Relaxed structures: Pm-3m LaAlO3(110) on Pnnm PtO2(110)

3 cells of LaAlO3(110) on 3 of PtO2(110), with [1-11] along [1-10]; the film is strained by +2.3% and −2.4% in the plane and +0.1% along its normal. The learned potential PET-MAD placed the film on the substrate, for up to three pairs of terminations. DFT then relaxed up to 6 Å on each side of the interface, with the rest of the substrate held and the rest of the film rigid, and the same atoms of each slab alone.

The interface (21 Al, 21 La, 147 O and 42 Pt atoms), relaxed in r2SCAN+rVV10:
231
Lattice="0 6.3826 0 -9.463 0 0 0 0 53.76" pbc="T T F"
O -6.312 3.169 6.586
O -3.157 3.169 6.586
O -0.003 3.169 6.586
O -7.887 5.237 7.507
O -4.733 5.237 7.507
O -1.579 5.237 7.507
Pt -6.312 0.066 7.782
Pt -3.157 0.066 7.782
Pt -0.003 0.066 7.782
O -7.889 1.287 7.791
O -4.735 1.287 7.791
O -1.58 1.287 7.791
Pt -7.889 3.268 7.784
Pt -4.735 3.268 7.784
Pt -1.58 3.268 7.784
O -6.311 3.429 9.039
O -3.157 3.429 9.039
O -0.003 3.429 9.039
O -6.309 6.037 9.777
O -3.154 6.037 9.777
O 0 6.037 9.777
O -7.886 1.908 10.673
O -4.732 1.908 10.673
O -1.578 1.908 10.673
Pt -6.309 3.126 10.993
Pt -3.155 3.126 10.993
Pt -0.001 3.126 10.993
Pt -7.886 6.321 10.995
Pt -4.732 6.321 10.995
Pt -1.578 6.321 10.995
O -7.887 4.341 11.302
O -4.733 4.341 11.302
O -1.579 4.341 11.302
O -6.309 0.242 12.206
O -3.154 0.242 12.206
O 0 0.242 12.206
O -6.309 2.8 12.975
O -3.154 2.8 12.975
O 0 2.8 12.975
O -7.886 5.104 13.867
O -4.731 5.104 13.867
O -1.577 5.104 13.867
Pt -7.886 3.125 14.186
Pt -4.731 3.125 14.186
Pt -1.577 3.125 14.186
Pt -6.309 6.316 14.186
Pt -3.154 6.316 14.186
Pt 0 6.316 14.186
O -7.886 1.146 14.505
O -4.731 1.146 14.505
O -1.577 1.146 14.505
O -6.309 3.45 15.397
O -3.154 3.45 15.397
O 0 3.45 15.397
O -6.309 6.008 16.167
O -3.154 6.008 16.167
O 0 6.008 16.167
O -7.886 1.929 17.059
O -4.731 1.929 17.059
O -1.577 1.929 17.059
Pt -6.309 3.142 17.378
Pt -3.154 3.142 17.378
Pt 0 3.142 17.378
Pt -7.886 6.333 17.378
Pt -4.731 6.333 17.378
Pt -1.577 6.333 17.378
O -7.886 4.354 17.697
O -4.731 4.354 17.697
O -1.577 4.354 17.697
O -6.309 0.276 18.589
O -3.154 0.276 18.589
O 0 0.276 18.589
O -6.309 2.833 19.358
O -3.154 2.833 19.358
O 0 2.833 19.358
O -7.886 5.137 20.25
O -4.731 5.137 20.25
O -1.577 5.137 20.25
Pt -7.886 3.158 20.569
Pt -4.731 3.158 20.569
Pt -1.577 3.158 20.569
Pt -6.309 6.349 20.569
Pt -3.154 6.349 20.569
Pt 0 6.349 20.569
O -7.886 1.179 20.888
O -4.731 1.179 20.888
O -1.577 1.179 20.888
O -6.309 3.483 21.78
O -3.154 3.483 21.78
O 0 3.483 21.78
O -6.309 6.041 22.549
O -3.154 6.041 22.549
O 0 6.041 22.549
O -4.743 1.966 23.442
O -7.888 1.971 23.452
O -1.575 1.961 23.459
Pt -3.165 3.17 23.738
Pt -4.726 6.37 23.747
Pt -9.459 3.187 23.758
Pt -6.319 3.186 23.758
Pt -7.879 6.374 23.758
Pt -1.589 6.359 23.758
O -7.885 4.399 24.041
O -4.733 4.392 24.061
O -1.59 4.382 24.056
O -0.018 0.236 24.952
O -6.255 0.315 24.96
O -3.18 0.297 24.976
O -3.174 2.84 25.679
O -9.431 2.95 25.75
O -6.356 2.962 25.76
O -7.937 5.181 26.564
O -1.504 5.173 26.592
O -4.71 5.054 26.703
O -7.812 1.246 26.812
Pt -4.74 3.088 26.934
Pt -1.597 3.186 26.889
Pt -6.329 6.269 26.925
Pt -9.415 0.12 26.953
Pt -7.895 3.238 27.003
Pt -3.094 6.274 26.967
O -1.588 1.224 27.207
O -4.74 1.084 27.412
O -3.161 3.104 28.077
O -6.223 3.245 28.331
O -0.162 3.423 28.289
O -2.628 5.717 28.842
O -6.905 5.792 28.785
O -9.054 0.872 28.871
Al -0.173 2.282 29.941
La -6.556 1.316 30.011
Al -6.448 4.552 29.998
La -0.135 5.462 30.024
Al -3.246 0.296 30.192
O -1.873 1.535 30.168
O -8.013 3.407 30.154
La -3.305 3.612 30.236
O -4.831 5.613 30.223
O -4.185 1.411 31.273
O -5.635 3.481 31.282
O -0.955 3.52 31.306
O -8.891 1.318 31.38
O -7.298 5.587 31.353
O -2.444 5.671 31.467
Al -8.058 0.277 32.706
O -6.492 1.367 32.669
La -1.681 1.375 32.71
Al -4.909 2.42 32.685
La -8.048 3.468 32.675
La -4.941 5.632 32.724
O -3.306 3.489 32.761
Al -1.706 4.565 32.761
O -0.129 5.581 32.776
O -4.118 1.335 34.006
O -8.827 1.352 34.049
O -5.694 3.485 34.011
O -0.932 3.461 34.03
O -7.22 5.628 34.039
O -2.501 5.6 34.088
Al -3.312 0.295 35.382
La -6.466 1.359 35.382
O -1.735 1.359 35.382
Al -0.158 2.422 35.382
O -8.043 3.486 35.382
La -3.312 3.486 35.382
Al -6.466 4.55 35.382
O -4.889 5.614 35.382
La -0.158 5.614 35.382
O -8.832 1.359 36.718
O -4.1 1.359 36.718
O -5.678 3.486 36.718
O -0.946 3.486 36.718
O -7.255 5.614 36.718
O -2.523 5.614 36.718
Al -8.043 0.295 38.053
O -6.466 1.359 38.053
La -1.735 1.359 38.053
Al -4.889 2.422 38.053
La -8.043 3.486 38.053
O -3.312 3.486 38.053
Al -1.735 4.55 38.053
La -4.889 5.614 38.053
O -0.158 5.614 38.053
O -8.832 1.359 39.389
O -4.1 1.359 39.389
O -5.678 3.486 39.389
O -0.946 3.486 39.389
O -7.255 5.614 39.389
O -2.523 5.614 39.389
Al -3.312 0.295 40.725
La -6.466 1.359 40.725
O -1.735 1.359 40.725
Al -0.158 2.422 40.725
O -8.043 3.486 40.725
La -3.312 3.486 40.725
Al -6.466 4.55 40.725
O -4.889 5.614 40.725
La -0.158 5.614 40.725
O -8.789 1.307 41.986
O -5.635 3.434 41.986
O -2.48 5.562 41.986
O -4.063 1.32 42.114
O -0.909 3.448 42.114
O -7.217 5.575 42.114
Al -8.043 0.293 43.401
O -6.458 1.344 43.398
La -1.749 1.378 43.371
Al -4.889 2.42 43.401
La -8.058 3.505 43.371
O -3.304 3.472 43.398
Al -1.735 4.548 43.401
La -4.904 5.633 43.371
O -0.149 5.599 43.398
O -8.896 1.459 44.549
O -5.742 3.587 44.549
O -2.587 5.714 44.549
O -4.153 1.411 44.882
O -0.999 3.538 44.882
O -7.308 5.666 44.882
Al -3.23 0.183 45.999
Al -0.076 2.311 45.999
Al -6.385 4.438 45.999
La -6.551 1.397 46.126
La -3.397 3.525 46.126
La -0.242 5.652 46.126
O -1.822 1.472 46.166
O -8.13 3.6 46.166
O -4.976 5.727 46.166
O -8.687 1.096 47.084
O -5.533 3.224 47.084
O -2.379 5.351 47.084

The strained slab of Pm-3m LaAlO3(110) alone (21 Al, 21 La and 63 O atoms), relaxed in r2SCAN+rVV10:
105
Lattice="0 6.3826 0 -9.463 0 0 0 0 32" pbc="T T F"
O -8.598 1.396 6.965
O -5.444 3.523 6.965
O -2.289 5.651 6.965
La -6.445 1.678 7.894
O -1.729 1.758 7.892
La -3.291 3.806 7.894
O -8.037 3.885 7.892
La -0.136 5.933 7.894
O -4.883 6.013 7.892
Al -3.134 0.468 8.05
Al -9.443 2.595 8.05
Al -6.289 4.723 8.05
O -4.065 1.707 9.145
O -0.91 3.834 9.145
O -7.219 5.962 9.145
O -8.816 1.75 9.502
O -5.662 3.877 9.502
O -2.507 6.005 9.502
Al -7.953 0.583 10.643
O -6.364 1.631 10.639
Al -4.799 2.711 10.643
O -3.21 3.759 10.639
Al -1.644 4.838 10.643
O -0.056 5.886 10.639
La -1.656 1.669 10.671
La -7.965 3.796 10.671
La -4.81 5.924 10.671
O -3.968 1.603 11.923
O -0.814 3.731 11.923
O -7.122 5.858 11.923
O -8.694 1.592 12.065
O -5.54 3.719 12.065
O -2.385 5.847 12.065
Al -3.22 0.586 13.329
La -6.374 1.649 13.329
O -1.643 1.649 13.329
Al -0.066 2.713 13.329
O -7.952 3.777 13.329
La -3.22 3.777 13.329
Al -6.374 4.841 13.329
O -4.797 5.904 13.329
La -0.066 5.904 13.329
O -8.74 1.649 14.664
O -4.009 1.649 14.664
O -5.586 3.777 14.664
O -0.855 3.777 14.664
O -7.163 5.904 14.664
O -2.432 5.904 14.664
Al -7.952 0.586 16
O -6.374 1.649 16
La -1.643 1.649 16
Al -4.797 2.713 16
La -7.952 3.777 16
O -3.22 3.777 16
Al -1.643 4.841 16
La -4.797 5.904 16
O -0.066 5.904 16
O -8.74 1.649 17.336
O -4.009 1.649 17.336
O -5.586 3.777 17.336
O -0.855 3.777 17.336
O -7.163 5.904 17.336
O -2.432 5.904 17.336
Al -3.22 0.586 18.672
La -6.374 1.649 18.672
O -1.643 1.649 18.672
Al -0.066 2.713 18.672
O -7.952 3.777 18.672
La -3.22 3.777 18.672
Al -6.374 4.841 18.672
O -4.797 5.904 18.672
La -0.066 5.904 18.672
O -8.697 1.598 19.933
O -5.543 3.725 19.933
O -2.389 5.853 19.933
O -3.971 1.611 20.06
O -0.817 3.739 20.06
O -7.126 5.866 20.06
Al -7.952 0.584 21.348
O -6.366 1.635 21.345
La -1.657 1.669 21.318
Al -4.797 2.711 21.348
La -7.966 3.796 21.318
O -3.212 3.763 21.345
Al -1.643 4.839 21.348
La -4.812 5.924 21.318
O -0.058 5.89 21.345
O -8.804 1.75 22.496
O -5.65 3.878 22.496
O -2.496 6.005 22.496
O -4.062 1.701 22.829
O -0.907 3.829 22.829
O -7.216 5.956 22.829
Al -3.138 0.474 23.945
Al -9.447 2.601 23.945
Al -6.293 4.729 23.945
La -6.46 1.688 24.072
O -1.73 1.763 24.112
La -3.305 3.816 24.072
O -8.039 3.891 24.112
La -0.151 5.943 24.072
O -4.885 6.018 24.112
O -8.596 1.387 25.031
O -5.441 3.515 25.031
O -2.287 5.642 25.031
